Relaxed structures: Fm-3m CaS(100) on R-3m KHoS2(0001)

5 cells of CaS(100) on 6 of KHoS2(0001), with [011] along [11-20]; the film is strained by +3.4% and −0.5% in the plane and −0.3% along its normal. The learned potential PET-MAD placed the film on the substrate, for up to three pairs of terminations. DFT then relaxed up to 6 Å on each side of the interface, with the rest of the substrate held and the rest of the film rigid, and the same atoms of each slab alone.

The interface (35 Ca, 18 Ho, 18 K and 71 S atoms), relaxed in r2SCAN+rVV10:
142
Lattice="-1.9998 3.4637 0 -17.998 -10.3911 0 0 0 56" pbc="T T F"
K -16.023 -6.943 7.386
K -10.023 -3.479 7.386
K -4.024 -0.015 7.386
S -14.004 -8.084 9.236
S -8.005 -4.621 9.236
S -2.006 -1.157 9.236
S -17.996 -8.079 9.271
S -11.996 -4.615 9.271
S -5.997 -1.152 9.271
Ho -13.985 -5.767 10.725
Ho -7.986 -2.303 10.725
Ho -1.986 1.16 10.725
Ho -16.019 -9.248 10.767
Ho -10.02 -5.784 10.767
Ho -4.02 -2.32 10.767
S -15.984 -6.918 12.246
S -12.014 -6.935 12.247
S -9.985 -3.454 12.246
S -6.015 -3.471 12.247
S -3.986 0.01 12.246
S -0.015 -0.007 12.247
K -17.998 -8.082 14.381
K -13.998 -8.082 14.381
K -11.999 -4.618 14.381
K -7.999 -4.618 14.381
K -5.999 -1.155 14.381
K -2 -1.155 14.381
S -15.998 -9.237 16.542
S -13.998 -5.773 16.542
S -9.999 -5.773 16.542
S -7.999 -2.309 16.542
S -4 -2.309 16.542
S -2 1.155 16.542
Ho -15.998 -6.927 18.017
Ho -11.999 -6.927 18.017
Ho -9.999 -3.464 18.017
Ho -5.999 -3.464 18.017
Ho -4 0 18.017
Ho 0 0 18.017
S -17.998 -8.082 19.492
S -13.998 -8.082 19.492
S -11.999 -4.618 19.492
S -7.999 -4.618 19.492
S -5.999 -1.155 19.492
S -2 -1.155 19.492
K -15.998 -9.237 21.653
K -13.998 -5.773 21.653
K -9.999 -5.773 21.653
K -7.999 -2.309 21.653
K -4 -2.309 21.653
K -2 1.155 21.653
S -18.001 -10.379 23.787
S -16.014 -6.927 23.794
S -11.995 -6.916 23.79
S -10.004 -3.459 23.819
S -5.987 -3.442 23.826
S -4.016 0.004 23.818
Ho -18.03 -8.084 25.27
Ho -13.988 -8.065 25.255
Ho -12.034 -4.628 25.284
Ho -7.977 -4.597 25.277
Ho -6.016 -1.145 25.322
Ho -1.984 -1.129 25.272
S -16.028 -9.231 26.739
S -14.008 -5.769 26.73
S -1.987 1.176 26.741
S -10.027 -5.775 26.752
S -7.988 -2.296 26.773
S -3.999 -2.279 26.79
K -16.032 -6.908 28.532
K -10.004 -3.443 28.527
K -3.965 0.079 28.596
Ca -17.789 -9.929 31.577
S -16.951 -7.132 31.609
Ca -6.926 -3.648 31.611
S -9.78 -2.98 31.62
S -6.133 -0.891 31.636
S -2.607 1.144 31.608
Ca -10.614 -5.79 31.712
S -13.376 -5.074 31.674
Ca -14.124 -7.818 31.77
Ca -3.383 -1.621 31.808
S -17.773 -9.913 34.422
Ca -16.985 -7.149 34.443
S -6.97 -3.673 34.438
Ca -9.763 -2.976 34.441
Ca -2.557 1.18 34.449
S -14.177 -7.837 34.497
S -10.567 -5.751 34.476
Ca -13.364 -5.059 34.479
S -3.369 -1.597 34.512
Ca -6.184 -0.913 34.462
Ca -17.771 -9.911 37.288
Ca -14.171 -7.832 37.288
S -16.971 -7.139 37.288
Ca -10.572 -5.754 37.288
S -13.371 -5.061 37.288
Ca -6.972 -3.676 37.288
S -9.772 -2.983 37.288
Ca -3.372 -1.597 37.288
S -6.172 -0.905 37.288
S -2.572 1.173 37.288
S -17.771 -9.911 40.121
S -14.171 -7.832 40.121
Ca -16.971 -7.139 40.121
S -10.572 -5.754 40.121
Ca -13.371 -5.061 40.121
S -6.972 -3.676 40.121
Ca -9.772 -2.983 40.121
S -3.372 -1.597 40.121
Ca -6.172 -0.905 40.121
Ca -2.572 1.173 40.121
Ca -17.771 -9.911 42.954
Ca -14.171 -7.832 42.954
S -16.971 -7.139 42.954
Ca -10.572 -5.754 42.954
S -13.371 -5.061 42.954
Ca -6.972 -3.676 42.954
S -9.772 -2.983 42.954
Ca -3.372 -1.597 42.954
S -6.172 -0.905 42.954
S -2.572 1.173 42.954
S -17.77 -9.912 45.763
S -14.171 -7.834 45.763
Ca -16.966 -7.141 45.797
S -10.571 -5.756 45.763
Ca -13.367 -5.062 45.797
S -6.971 -3.678 45.763
Ca -9.767 -2.984 45.797
S -3.372 -1.599 45.763
Ca -6.168 -0.906 45.797
Ca -2.568 1.172 45.797
Ca -17.765 -9.915 48.538
Ca -14.166 -7.837 48.538
Ca -10.566 -5.758 48.538
Ca -6.966 -3.68 48.538
Ca -3.367 -1.602 48.538
S -16.966 -7.143 48.622
S -13.367 -5.064 48.622
S -9.767 -2.986 48.622
S -6.167 -0.908 48.622
S -2.568 1.17 48.622

The strained slab of Fm-3m CaS(100) alone (35 Ca and 35 S atoms), relaxed in r2SCAN+rVV10:
70
Lattice="-1.9998 3.4637 0 -17.998 -10.3911 0 0 0 30.24" pbc="T T F"
S -16.981 -7.124 6.62
S -13.38 -5.047 6.618
S -9.781 -2.969 6.619
S -6.182 -0.891 6.618
S -2.583 1.188 6.62
Ca -17.781 -9.898 6.706
Ca -14.179 -7.819 6.705
Ca -10.58 -5.741 6.705
Ca -6.982 -3.664 6.705
Ca -3.383 -1.583 6.705
Ca -16.982 -7.123 9.445
Ca -13.38 -5.047 9.444
Ca -9.783 -2.968 9.445
Ca -6.183 -0.889 9.444
Ca -2.584 1.189 9.445
S -17.783 -9.893 9.476
S -14.184 -7.816 9.476
S -10.585 -5.738 9.477
S -6.986 -3.659 9.477
S -3.386 -1.58 9.476
Ca -17.785 -9.891 12.288
Ca -14.185 -7.813 12.288
S -16.985 -7.12 12.288
Ca -10.585 -5.735 12.288
S -13.385 -5.042 12.288
Ca -6.986 -3.657 12.288
S -9.786 -2.964 12.288
Ca -3.386 -1.578 12.288
S -6.186 -0.886 12.288
S -2.586 1.193 12.288
S -17.785 -9.891 15.121
S -14.185 -7.813 15.121
Ca -16.985 -7.12 15.121
S -10.585 -5.735 15.121
Ca -13.385 -5.042 15.121
S -6.986 -3.657 15.121
Ca -9.786 -2.964 15.121
S -3.386 -1.578 15.121
Ca -6.186 -0.886 15.121
Ca -2.586 1.193 15.121
Ca -17.785 -9.891 17.954
Ca -14.185 -7.813 17.954
S -16.985 -7.12 17.954
Ca -10.585 -5.735 17.954
S -13.385 -5.042 17.954
Ca -6.986 -3.657 17.954
S -9.786 -2.964 17.954
Ca -3.386 -1.578 17.954
S -6.186 -0.886 17.954
S -2.586 1.193 17.954
S -17.784 -9.893 20.763
S -14.185 -7.815 20.763
Ca -16.98 -7.122 20.797
S -10.585 -5.737 20.763
Ca -13.381 -5.043 20.797
S -6.985 -3.658 20.763
Ca -9.781 -2.965 20.797
S -3.386 -1.58 20.763
Ca -6.182 -0.887 20.797
Ca -2.582 1.191 20.797
Ca -17.779 -9.896 23.538
Ca -14.18 -7.817 23.538
Ca -10.58 -5.739 23.538
Ca -6.981 -3.661 23.538
Ca -3.381 -1.583 23.538
S -16.98 -7.123 23.622
S -13.381 -5.045 23.622
S -9.781 -2.967 23.622
S -6.181 -0.889 23.622
S -2.582 1.19 23.622
